Relaxed structures: R-3m Sb2Te3(0001) on Pnma SrV2O6(100)

6 cells of Sb2Te3(0001) on 2 of SrV2O6(100), with [10-10] along [010]; the film is strained by −1.7% and −2.4% in the plane and +2.2% along its normal. The learned potential PET-MAD placed the film on the substrate, for up to three pairs of terminations. DFT then relaxed up to 6 Å on each side of the interface, with the rest of the substrate held and the rest of the film rigid, and the same atoms of each slab alone.

The interface (96 O, 36 Sb, 16 Sr, 54 Te and 32 V atoms), relaxed in r2SCAN+rVV10:
234
Lattice="7.2916 0 0 0 12.5364 0 0 0 67.2" pbc="T T F"
O 2.731 7.79 7.081
O 6.376 7.79 7.081
V 2.733 8.053 8.63
V 6.379 8.053 8.63
O 2.732 9.717 8.924
O 6.378 9.717 8.924
O 0.909 7.604 9.056
O 4.555 7.604 9.056
O 2.734 0.281 9.695
O 6.38 0.281 9.695
Sr 0.91 11.001 10.019
Sr 4.555 11.001 10.019
O 2.733 7.029 10.509
O 6.379 7.029 10.509
O 2.738 2.771 10.718
O 6.384 2.771 10.718
V 0.913 7.399 10.971
V 4.559 7.399 10.971
V 2.734 1.184 11.086
V 6.38 1.184 11.086
O 0.911 0.877 11.609
O 4.557 0.877 11.609
O 0.915 8.892 11.565
O 4.561 8.892 11.565
O 2.733 11.16 11.854
O 6.379 11.16 11.854
Sr 2.733 4.689 12.329
Sr 6.379 4.689 12.329
O 0.912 6.295 12.29
O 4.558 6.295 12.29
O 2.733 1.16 13.164
O 6.379 1.16 13.164
O 0.911 3.212 13.261
O 4.557 3.212 13.261
V 0.909 1.587 13.523
V 4.555 1.587 13.523
V 2.734 10.917 13.487
V 6.379 10.917 13.487
O 2.735 9.302 13.808
O 6.381 9.302 13.808
O 0.912 11.394 13.815
O 4.557 11.394 13.815
O 2.734 5.989 14.486
O 6.38 5.989 14.486
Sr 0.911 7.787 14.757
Sr 4.557 7.787 14.757
O 0.911 1.328 15.172
O 4.557 1.328 15.172
O 2.734 11.711 15.367
O 6.38 11.711 15.367
O 2.734 3.578 15.586
O 6.38 3.578 15.586
V 0.911 11.422 15.849
V 4.557 11.422 15.849
V 2.734 5.154 15.958
V 6.38 5.154 15.958
O 0.911 9.846 16.221
O 4.557 9.846 16.221
O 0.911 5.443 16.439
O 4.557 5.443 16.439
O 2.734 7.596 16.635
O 6.38 7.596 16.635
Sr 2.734 1.518 17.05
Sr 6.38 1.518 17.05
O 0.911 12.257 17.321
O 4.557 12.257 17.321
O 2.734 5.152 18.006
O 6.38 5.152 18.006
O 0.911 3.062 18.055
O 4.557 3.062 18.055
V 2.734 7.85 18.288
V 6.38 7.85 18.288
V 0.911 4.686 18.35
V 4.557 4.686 18.35
O 0.911 7.384 18.633
O 4.557 7.384 18.633
O 2.734 9.475 18.583
O 6.38 9.475 18.583
O 2.734 0.279 19.317
O 6.38 0.279 19.317
Sr 0.911 11.018 19.588
Sr 4.557 11.018 19.588
O 0.911 4.941 20.003
O 4.557 4.941 20.003
O 2.734 7.093 20.199
O 6.38 7.093 20.199
O 2.734 2.69 20.417
O 6.38 2.69 20.417
V 0.911 7.383 20.68
V 4.557 7.383 20.68
V 2.734 1.114 20.79
V 6.38 1.114 20.79
O 0.911 8.958 21.052
O 4.557 8.958 21.052
O 0.911 0.825 21.271
O 4.557 0.825 21.271
O 2.734 11.209 21.467
O 6.38 11.209 21.467
Sr 2.734 4.75 21.881
Sr 6.38 4.75 21.881
O 0.911 6.547 22.153
O 4.557 6.547 22.153
O 2.734 1.123 22.836
O 6.38 1.114 22.835
O 0.905 3.223 22.827
O 4.564 3.221 22.826
V 2.735 10.995 23.118
V 6.379 10.998 23.118
V 0.91 1.609 23.159
V 4.558 1.608 23.159
O 2.74 9.367 23.395
O 6.373 9.369 23.395
O 0.911 11.423 23.488
O 4.557 11.433 23.488
Sr 0.908 7.924 24.232
Sr 4.559 7.912 24.248
O 2.73 6.3 24.377
O 6.383 6.277 24.382
O 0.906 1.391 24.806
O 4.562 1.392 24.807
O 2.736 3.667 24.986
O 6.377 3.661 25.049
O 2.734 11.69 25.063
O 6.38 11.688 25.07
V 2.734 5.139 25.63
V 0.912 11.37 25.572
V 4.556 11.372 25.572
V 6.379 5.146 25.662
O 0.913 9.781 25.924
O 4.555 9.783 25.924
O 0.909 5.483 26.149
O 4.558 5.49 26.148
Sr 2.734 1.514 26.589
Sr 6.379 1.494 26.613
O 0.918 12.262 26.976
O 4.55 12.263 26.976
O 2.734 4.882 27.521
O 6.377 4.923 27.597
O 0.908 2.813 27.748
O 4.558 2.818 27.752
V 0.916 4.48 27.952
V 4.548 4.485 27.96
O 1.029 4.855 29.502
O 4.435 4.857 29.513
Te 6.386 1.028 31.433
Te 2.747 11.447 31.435
Te 2.734 3.057 31.487
Te 2.736 7.251 31.463
Te 6.38 9.333 31.459
Te 6.383 5.209 31.577
Sb 1.539 0.999 33.172
Sb 5.147 3.083 33.21
Sb 1.506 5.176 33.203
Sb 5.147 7.272 33.237
Sb 1.538 9.342 33.156
Sb 5.187 11.448 33.156
Te 3.942 0.983 35.224
Te 0.314 3.078 35.232
Te 0.314 7.273 35.223
Te 3.94 9.384 35.233
Te 0.29 11.433 35.241
Te 3.97 5.175 35.252
Sb 6.381 0.996 37.237
Sb 2.736 3.085 37.237
Sb 6.381 5.175 37.237
Sb 2.736 7.264 37.237
Sb 6.381 9.353 37.237
Sb 2.736 11.443 37.237
Te 1.511 0.998 38.977
Te 5.156 3.087 38.977
Te 1.511 5.176 38.977
Te 5.156 7.266 38.977
Te 1.511 9.355 38.977
Te 5.156 11.445 38.977
Te 3.958 0.998 42.072
Te 0.313 3.087 42.072
Te 3.958 5.176 42.072
Te 0.313 7.266 42.072
Te 3.958 9.355 42.072
Te 0.313 11.445 42.072
Sb 6.385 0.996 43.808
Sb 2.739 3.086 43.808
Sb 6.385 5.175 43.808
Sb 2.739 7.265 43.808
Sb 6.385 9.354 43.808
Sb 2.739 11.443 43.808
Te 1.52 0.997 45.828
Te 5.166 3.086 45.828
Te 1.52 5.175 45.828
Te 5.166 7.265 45.828
Te 1.52 9.354 45.828
Te 5.166 11.444 45.828
Sb 3.951 0.996 47.848
Sb 0.305 3.085 47.848
Sb 3.951 5.175 47.848
Sb 0.305 7.264 47.848
Sb 3.951 9.353 47.848
Sb 0.305 11.443 47.848
Te 6.372 0.998 49.588
Te 2.726 3.087 49.588
Te 6.372 5.176 49.588
Te 2.726 7.266 49.588
Te 6.372 9.355 49.588
Te 2.726 11.445 49.588
Te 1.528 0.998 52.683
Te 5.174 3.087 52.683
Te 1.528 5.176 52.683
Te 5.174 7.266 52.683
Te 1.528 9.355 52.683
Te 5.174 11.445 52.683
Sb 3.954 0.996 54.419
Sb 0.309 3.086 54.419
Sb 3.954 5.175 54.419
Sb 0.309 7.265 54.419
Sb 3.954 9.354 54.419
Sb 0.309 11.443 54.419
Te 6.378 0.998 56.43
Te 2.732 3.088 56.43
Te 6.378 5.177 56.43
Te 2.732 7.266 56.43
Te 6.378 9.356 56.43
Te 2.732 11.445 56.43
Sb 1.517 0.997 58.445
Sb 5.163 3.087 58.445
Sb 1.517 5.176 58.445
Sb 5.163 7.266 58.445
Sb 1.517 9.355 58.445
Sb 5.163 11.444 58.445
Te 3.938 0.998 60.175
Te 0.293 3.087 60.175
Te 3.938 5.177 60.175
Te 0.293 7.266 60.175
Te 3.938 9.355 60.175
Te 0.293 11.445 60.175

The strained slab of R-3m Sb2Te3(0001) alone (36 Sb and 54 Te atoms), relaxed in r2SCAN+rVV10:
90
Lattice="7.2916 0 0 0 12.5364 0 0 0 43.2" pbc="T T F"
Te 6.385 0.995 7.254
Te 2.739 3.085 7.254
Te 6.385 5.174 7.254
Te 2.739 7.264 7.254
Te 6.385 9.353 7.254
Te 2.739 11.443 7.254
Sb 1.522 1.001 8.984
Sb 5.168 3.09 8.984
Sb 1.522 5.18 8.984
Sb 5.168 7.269 8.984
Sb 1.522 9.358 8.984
Sb 5.168 11.448 8.984
Te 3.943 0.999 10.998
Te 0.298 3.088 10.998
Te 3.943 5.178 10.998
Te 0.298 7.267 10.998
Te 3.943 9.357 10.998
Te 0.298 11.446 10.998
Sb 6.371 0.997 13.008
Sb 2.725 3.087 13.008
Sb 6.371 5.176 13.008
Sb 2.725 7.266 13.008
Sb 6.371 9.355 13.008
Sb 2.725 11.444 13.008
Te 1.5 0.999 14.748
Te 5.146 3.089 14.748
Te 1.5 5.178 14.748
Te 5.146 7.268 14.748
Te 1.5 9.357 14.748
Te 5.146 11.447 14.748
Te 3.948 0.999 17.843
Te 0.302 3.089 17.843
Te 3.948 5.178 17.843
Te 0.302 7.268 17.843
Te 3.948 9.357 17.843
Te 0.302 11.446 17.843
Sb 6.375 0.998 19.579
Sb 2.729 3.087 19.579
Sb 6.375 5.177 19.579
Sb 2.729 7.266 19.579
Sb 6.375 9.356 19.579
Sb 2.729 11.445 19.579
Te 1.51 0.998 21.6
Te 5.155 3.088 21.6
Te 1.51 5.177 21.6
Te 5.155 7.266 21.6
Te 1.51 9.356 21.6
Te 5.155 11.445 21.6
Sb 3.94 0.997 23.62
Sb 0.295 3.087 23.62
Sb 3.94 5.176 23.62
Sb 0.295 7.266 23.62
Sb 3.94 9.355 23.62
Sb 0.295 11.444 23.62
Te 6.361 0.999 25.359
Te 2.716 3.089 25.359
Te 6.361 5.178 25.359
Te 2.716 7.268 25.359
Te 6.361 9.357 25.359
Te 2.716 11.447 25.359
Te 1.518 0.999 28.454
Te 5.163 3.089 28.454
Te 1.518 5.178 28.454
Te 5.163 7.268 28.454
Te 1.518 9.357 28.454
Te 5.163 11.446 28.454
Sb 3.944 0.998 30.191
Sb 0.298 3.087 30.191
Sb 3.944 5.177 30.191
Sb 0.298 7.266 30.191
Sb 3.944 9.356 30.191
Sb 0.298 11.445 30.191
Te 6.368 1 32.202
Te 2.722 3.089 32.202
Te 6.368 5.179 32.202
Te 2.722 7.268 32.202
Te 6.368 9.358 32.202
Te 2.722 11.447 32.202
Sb 1.507 0.999 34.216
Sb 5.153 3.088 34.216
Sb 1.507 5.178 34.216
Sb 5.153 7.267 34.216
Sb 1.507 9.357 34.216
Sb 5.153 11.446 34.216
Te 3.928 1 35.946
Te 0.282 3.089 35.946
Te 3.928 5.178 35.946
Te 0.282 7.268 35.946
Te 3.928 9.357 35.946
Te 0.282 11.447 35.946
